Relaxed surfaces of BaRuO4 (I41/amd)

Miller indices refer to the conventional cell with roughly a = 8.0 Å, c = 7.1 Å. A slab's termination, or an adsorbate's site, needn't be the most stable one. Unless it was free, the lattice is the bulk crystal's, which may come from another functional.

A (100) slab (6 Ba, 24 O and 6 Ru atoms), relaxed in r2SCAN:
36
Lattice="7.0805 0 0 0 8.0017 0 0 0 26.5795" pbc="T T F"
O 0.168 2 7.937
O 6.911 6.001 7.935
O 4.986 0.63 9.235
O 4.986 3.371 9.235
O 2.093 4.631 9.234
O 2.093 7.371 9.234
Ru 6.132 2 9.266
Ru 0.946 6.001 9.265
Ba 2.566 2 9.351
Ba 4.512 6.001 9.35
O 0.102 2 10.704
O 6.978 6.001 10.703
O 3.273 2 11.907
O 3.808 6.001 11.907
O 5.47 0.606 13.29
Ba 0.837 2 13.29
Ru 4.384 2 13.29
O 5.47 3.395 13.29
O 1.611 4.607 13.29
Ru 2.698 6.001 13.29
Ba 6.245 6.001 13.29
O 1.611 7.396 13.29
O 3.273 2 14.672
O 3.808 6.001 14.672
O 0.102 2 15.875
O 6.978 6.001 15.876
Ba 2.566 2 17.229
Ba 4.512 6.001 17.229
O 4.986 0.63 17.344
Ru 6.132 2 17.313
O 4.986 3.371 17.344
O 2.093 4.631 17.346
Ru 0.946 6.001 17.315
O 2.093 7.371 17.346
O 0.168 2 18.643
O 6.911 6.001 18.644

A (101) slab (4 Ba, 16 O and 4 Ru atoms), relaxed in r2SCAN:
24
Lattice="6.6743 0 0 -1.8778 6.4047 0 0 0 25.0795" pbc="T T F"
Ba 1.673 1.246 8.204
O 3.668 2.929 8.294
O -1.258 5.263 8.294
O 1.861 6.104 8.911
O -0.246 2.683 9.112
Ru 4.987 3.763 9.093
Ru 1.668 6.249 10.647
O 2.109 0.92 10.732
O 4.741 3.947 10.845
O 4.964 0.534 11.442
O 1.405 4.693 11.442
Ba 0.14 2.395 11.897
Ba 3.616 4.789 13.185
O 0.669 0.245 13.64
O 2.351 2.491 13.64
O 5.689 3.237 14.237
O 1.646 6.265 14.349
Ru 2.088 0.936 14.434
Ru 5.443 3.422 15.989
O 4.001 4.501 15.969
O 1.895 1.08 16.17
O 5.013 1.922 16.789
O 0.087 4.256 16.789
Ba 2.083 5.938 16.878

A (310) slab (10 Ba, 40 O and 10 Ru atoms), relaxed in r2SCAN:
60
Lattice="7.0805 0 0 -3.5402 12.6518 0 0 0 29.8219" pbc="T T F"
O 3.142 11.608 7.98
O 1.93 0.568 8.798
Ru -2.762 11.97 9.228
O 3.595 7.804 9.298
Ba 0.78 11.946 9.334
O -1.657 10.621 9.656
O 1.311 9.503 10.095
O 3.381 3.891 10.369
Ru 2.489 8.234 10.561
O 3.225 12.434 10.576
Ba -1.079 8.226 10.656
O 1.356 6.907 10.945
O -1.46 5.636 11.154
Ru 4.482 4.346 11.634
O 3.741 0.144 11.732
Ba 0.966 4.389 11.685
O 3.531 8.662 11.937
O 5.641 3.055 12.056
O 1.551 1.921 12.569
Ru 2.63 0.603 13.038
Ba 6.175 0.614 13.017
O 3.426 4.835 12.978
O -0.308 9.08 13.061
O -2.003 11.945 13.501
O 1.883 10.823 13.958
O 0.303 5.241 14.122
O 3.731 1.083 14.335
Ru 0.795 9.497 14.383
Ba 4.331 9.51 14.39
O 1.892 8.178 14.82
O -1.896 6.999 15.002
Ru -0.8 5.681 15.44
Ba 2.744 5.667 15.433
O -0.199 1.443 15.483
O -0.308 9.935 15.701
O 5.192 4.355 15.866
O 1.996 3.232 16.318
Ru 0.903 1.922 16.78
Ba 4.438 1.911 16.802
O 0.304 6.098 16.762
O 3.649 10.343 16.844
O 1.982 0.604 17.25
O 1.433 12.123 17.763
O 3.543 6.519 17.886
O -0.208 2.38 18.087
Ba -0.973 10.79 18.137
Ru 2.592 10.832 18.187
O 1.453 9.543 18.668
O -1.363 8.273 18.879
O 3.845 2.744 19.242
Ba 1.071 6.954 19.168
Ru 4.584 6.946 19.263
O 3.691 11.289 19.452
O -1.319 5.677 19.728
O 1.648 4.558 20.163
Ba -0.789 3.232 20.484
O 3.478 7.376 20.526
Ru 2.753 3.209 20.591
O 1.602 1.959 21.021
O 3.931 3.569 21.838

A (312) slab (10 Ba, 40 O and 10 Ru atoms), relaxed in r2SCAN with the first 22 atoms held:
60
Lattice="6.6743 0 0 0.837 16.4975 0 0 0 26.093" pbc="T T F"
O 6.408 11.036 11.583
O 6.195 5.561 11.669
O 0.898 13.738 11.736
Ba 4.067 3.759 12.017
Ru 2.607 7.884 12.017
Ru 1.148 12.008 12.017
Ba 6.363 16.132 12.017
O 2.858 6.154 12.298
O 4.235 14.331 12.366
O 4.022 8.855 12.451
O 1.193 8.259 13.013
O 3.604 1.2 13.08
O 0.774 0.604 13.642
O 1.398 11.626 13.727
O 1.939 3.305 13.795
Ru 2.189 1.576 14.076
Ba 0.73 5.7 14.076
Ba 5.945 9.824 14.076
Ru 4.485 13.949 14.076
O 5.276 3.899 14.424
O 4.736 12.219 14.357
O 5.9 14.92 14.509
O 5.752 14.305 6.806
O 0.738 2.283 8.211
Ba 2.465 4.268 8.245
Ru 6.033 13.784 8.406
O 0.997 13.199 8.678
O 0.5 5.584 8.872
O 4.818 12.516 8.901
O 4.478 5.027 9.568
O 5.553 15.066 9.593
O 5.465 7.729 9.785
Ru 0.753 1.84 9.919
Ru 5.896 6.062 9.991
Ba 4.474 10.172 10.035
Ba 3.023 14.173 9.99
O 1.155 0.16 10.235
O 2.355 8.277 10.333
O 2.101 2.938 10.403
O 5.928 2.177 10.784
O 2.592 11.628 11.066
O 3.041 14.329 15.027
O 5.542 7.282 15.308
O 2.693 6.523 15.692
O 2.441 1.183 15.76
O 3.643 9.299 15.86
Ru 5.573 3.398 16.102
Ba 2.61 11.784 16.103
Ba 1.159 15.786 16.059
Ru 4.043 7.619 16.174
O 6.003 1.731 16.309
O 0.317 4.433 16.526
O 6.756 10.89 16.5
O 4.294 3.876 17.219
O 0.816 13.44 17.192
O 4.637 12.756 17.416
Ru 6.275 12.172 17.687
Ba 2.329 5.193 17.849
O 4.06 7.175 17.882
O 6.558 11.651 19.288

A (211) slab (8 Ba, 32 O and 8 Ru atoms), relaxed in r2SCAN:
48
Lattice="6.6743 0 0 -1.0409 10.6337 0 0 0 32.5812" pbc="T T F"
O 2.92 8.12 9.082
O 0.915 6.421 10.476
Ru 2.404 7.45 10.555
O 5.446 2.114 11.117
Ba 0.716 3.961 11.319
O 3.69 6.44 11.296
O 1.821 8.673 11.733
Ba -0.758 7.892 12.013
O 4.81 10.216 12.544
O 5.594 5.172 12.639
Ru 5.597 1.337 12.687
O 2.583 4.487 12.995
O 0.379 2.144 13.324
Ru 4.022 5.453 13.421
O 4.146 1.491 13.688
O 3.904 7.145 13.901
Ba 2.601 9.431 14.246
O 0.459 7.657 14.296
O 4.307 4.669 15.015
Ba 2.296 2.872 15.194
O 1.775 0.122 15.638
O 0.969 5.184 15.812
Ru 0.683 6.918 15.893
O 4.612 10.01 15.921
O 2.094 7.816 16.484
Ru 0.32 0.304 16.616
O 0.016 2.035 16.644
O 5.966 7.119 16.961
Ba 5.477 4.371 17.429
O 3.405 2.746 17.621
Ba 3.961 8.478 18.135
O -0.6 10.216 18.247
O 3.665 0.139 18.259
O 3.701 5.839 18.927
Ru 3.812 1.712 19.056
O 0.802 5.043 19.197
O 5.344 2.537 19.445
Ru 2.195 5.915 19.869
O 1.885 7.68 19.889
O 2.368 2.014 20.057
Ba 0.838 9.995 20.433
O 4.353 0.234 20.688
Ba 0.457 3.243 21.287
O 2.327 5.269 21.483
O 0.191 0.6 21.922
Ru 5.093 0.672 22.298
O 4.898 2.404 22.536
O 3.454 10.306 23.538

A (211) slab (12 Ba, 48 O and 12 Ru atoms), relaxed in r2SCAN:
72
Lattice="6.6743 0 0 -1.0409 10.6337 0 0 0 38.9687" pbc="T T F"
O 2.926 8.18 9.105
O 0.939 6.469 10.502
Ru 2.425 7.503 10.58
O 5.45 2.118 11.075
Ba 0.702 4 11.298
O 3.722 6.502 11.314
O 1.844 8.719 11.766
Ba -0.727 7.923 12.059
O 5.601 5.197 12.648
O 4.826 10.247 12.569
Ru 5.577 1.364 12.657
O 2.58 4.54 12.973
O 0.337 2.206 13.305
Ru 4.029 5.481 13.432
O 4.113 1.52 13.639
O 3.924 7.167 13.934
O 0.51 7.651 14.322
Ba 2.618 9.459 14.289
O 4.301 4.664 15.011
Ba 2.25 2.904 15.122
O 1.735 0.173 15.595
O 1.016 5.202 15.876
Ru 0.734 6.942 15.934
O 4.54 10.123 16.024
O 2.111 7.866 16.546
Ru 0.32 0.357 16.644
O 0.065 2.104 16.717
O -0.696 7.112 16.955
Ba 5.507 4.397 17.449
O 3.411 2.576 17.516
O -0.477 10.278 18.245
Ba 4.057 8.457 18.261
O 3.593 5.731 18.808
O 3.91 0.114 19.006
Ru 3.688 1.867 19.117
O 0.769 5.007 19.264
O 5.12 2.713 19.71
Ru 2.174 5.904 19.851
O 1.907 7.654 19.89
O 2.277 2.036 20.173
Ba 0.719 9.948 20.62
O 5.225 8.143 20.65
O 2.441 5.245 21.473
Ba 0.379 3.365 21.557
O 6.574 0.624 22.056
O 5.742 5.664 22.16
Ru 5.483 7.407 22.237
O 2.733 10.505 22.324
O 0.26 8.257 22.81
Ru 5.11 0.8 23.022
O 4.813 2.535 23.043
O 4.117 7.62 23.339
Ba 3.628 4.868 23.861
O 1.542 3.236 23.995
Ba 2.08 8.964 24.507
O 5.226 0.081 24.654
O 1.794 0.63 24.672
O 1.835 6.336 25.338
Ru 1.929 2.216 25.446
O 5.613 5.539 25.607
O 3.456 3.042 25.855
Ru 0.327 6.421 26.277
O 0.009 8.184 26.272
O 0.474 2.526 26.429
Ba 5.629 10.502 26.833
O 2.451 0.756 27.113
Ba 5.259 3.748 27.698
O 0.453 5.789 27.896
O 4.983 1.114 28.321
Ru 3.212 1.191 28.711
O 3.028 2.926 28.948
O 2.628 0.198 29.963

A (110) slab (4 Ba, 16 O and 4 Ru atoms), relaxed in r2SCAN:
24
Lattice="6.6743 0 0 -2.9187 6.0023 0 0 0 26.2513" pbc="T T F"
O 4.636 3.038 7.923
O -2.34 5.966 7.923
Ru -2.189 4.502 8.877
Ba 2.607 1.501 8.965
O 3.029 4.111 9.852
O -0.733 4.893 9.852
O 4.518 1.091 10.731
O 0.697 1.91 10.731
Ru -0.73 1.501 11.701
Ba 1.148 4.502 11.708
O 6.197 0.06 12.691
O -0.982 2.942 12.691
O 2.859 0.06 13.56
O 2.356 2.942 13.56
Ba -2.189 4.502 14.543
Ru 2.607 1.501 14.55
O 1.18 1.091 15.519
O 4.035 1.91 15.519
O -0.309 4.111 16.399
O 2.605 4.893 16.399
Ba -0.73 1.501 17.287
Ru 1.148 4.502 17.374
O 1.299 3.038 18.328
O 0.997 5.966 18.328
